Relaxed point defects in Bi4SeS5 (C2/m)

Each is one defect in a periodic cell, named by the atoms that it adds and removes. Nearby atoms may have rearranged, and its site needn't be the most stable one. Unless it was free, the lattice is the bulk crystal's, which may come from another functional.

One interstitial Li atom (Bi20LiS25Se5, charge +1), loosely relaxed in r2SCAN+rVV10:
51
Lattice="8.806 -6.0979 -0.2434 -2.0208 -8.1305 7.8988 -6.7853 -6.0979 -7.6554" pbc="T T T"
S -1.216 -10.106 -6.766
Bi 1.616 -10.206 -5.759
Bi -7.119 -8.143 -5.449
S 4.145 -10.061 -5.239
S -4.52 -8.258 -5.089
S 1.395 -12.277 -3.878
S 1.23 -8.15 -3.938
S -7.436 -10.234 -3.601
Li 3.752 -7.997 -3.462
S -2.275 -14.256 -2.762
S -2.296 -10.173 -2.756
S -2.296 -6.088 -2.741
Bi 0.233 -14.26 -2.214
Bi 0.202 -10.171 -2.201
Bi 0.208 -6.087 -2.203
S 3.19 -6.264 -1.365
S 3.081 -14.239 -1.196
S 3.114 -10.198 -1.245
Bi 5.814 -10.195 -1.049
Bi 5.832 -6.095 -1.02
Bi -3.021 -16.266 -0.898
S -5.728 -12.27 -0.938
Bi -3.033 -12.211 -0.872
Bi -3.031 -8.154 -0.859
Se -0.082 -16.273 -0.056
Se -0.044 -12.208 -0.086
Se -0.039 -8.161 -0.136
Se -0.054 -4.107 -0.1
Se 0.015 -0.045 -0.027
Bi 2.945 -12.201 0.72
Bi 2.942 -8.15 0.714
Bi 2.884 -4.062 0.716
S 5.648 -8.164 0.929
Bi -5.853 -14.261 1.014
Bi -5.895 -10.189 0.965
S -3.151 -14.231 1.077
S -3.166 -10.201 1.07
S -3.18 -6.142 1.113
Bi -0.421 -14.216 2.121
Bi -0.357 -6.046 2.144
Bi -0.288 -10.185 2.166
S 2.206 -6.109 2.544
S 2.148 -14.285 2.603
S 2.25 -10.146 2.601
S -1.439 -8.152 3.743
S -0.658 -12.152 4.034
S 4.384 -16.273 4.989
S 4.514 -12.22 4.962
Bi 7.057 -12.27 5.441
Bi -1.788 -10.151 5.627
S 1.009 -10.061 6.688

One interstitial Li atom (Bi20LiS25Se5, charge -1), loosely relaxed in r2SCAN+rVV10:
51
Lattice="8.806 -6.0979 -0.2434 -2.0208 -8.1305 7.8988 -6.7853 -6.0979 -7.6554" pbc="T T T"
Se -6.768 -6.137 -7.609
S -1.234 -10.101 -6.696
Bi 1.517 -10.322 -5.468
Bi -7.11 -8.273 -5.44
S 4.111 -9.993 -5.119
S -4.487 -8.294 -5.065
S 1.113 -7.886 -3.981
S 1.384 -12.493 -3.9
Li 3.662 -7.925 -3.466
S -2.27 -10.175 -2.803
S -2.298 -6.061 -2.767
S -2.287 -14.265 -2.702
Bi 0.314 -10.113 -2.417
Bi 0.27 -14.351 -2.165
Bi 0.253 -5.992 -2.236
S 3.237 -6.259 -1.404
S 3.142 -10.158 -1.315
S 3.111 -14.305 -1.234
Bi 5.839 -10.188 -1.101
Bi 5.852 -6.1 -0.979
S -5.711 -12.248 -0.896
Bi -2.969 -12.185 -0.895
Bi -2.978 -8.17 -0.918
Bi -2.991 -16.245 -0.815
Se -0.018 -12.125 -0.204
Se -0.012 -8.086 -0.184
Se -0.046 -4.027 -0.119
Se -0.063 -16.35 -0.024
Bi 2.927 -12.197 0.65
Bi 2.948 -8.142 0.688
Bi 2.9 -4.043 0.747
S 5.628 -8.167 0.935
Bi -5.908 -10.18 1.003
Bi -5.859 -14.212 1.071
S -3.132 -14.182 1.1
S -3.153 -10.143 1.079
S -3.184 -6.12 1.072
Bi -0.399 -14.082 2.129
Bi -0.336 -10.129 2.135
Bi -0.336 -6.198 2.101
S 2.248 -10.191 2.526
S 2.252 -6.098 2.53
S 2.199 -14.205 2.587
S -0.855 -12.104 3.935
S -1.093 -4.171 3.9
S -0.698 -8.136 3.961
S 4.453 -16.186 4.999
S 4.495 -12.22 5.012
Bi 7.044 -12.207 5.517
Bi -1.741 -10.071 5.767
S 1.068 -10.013 6.758
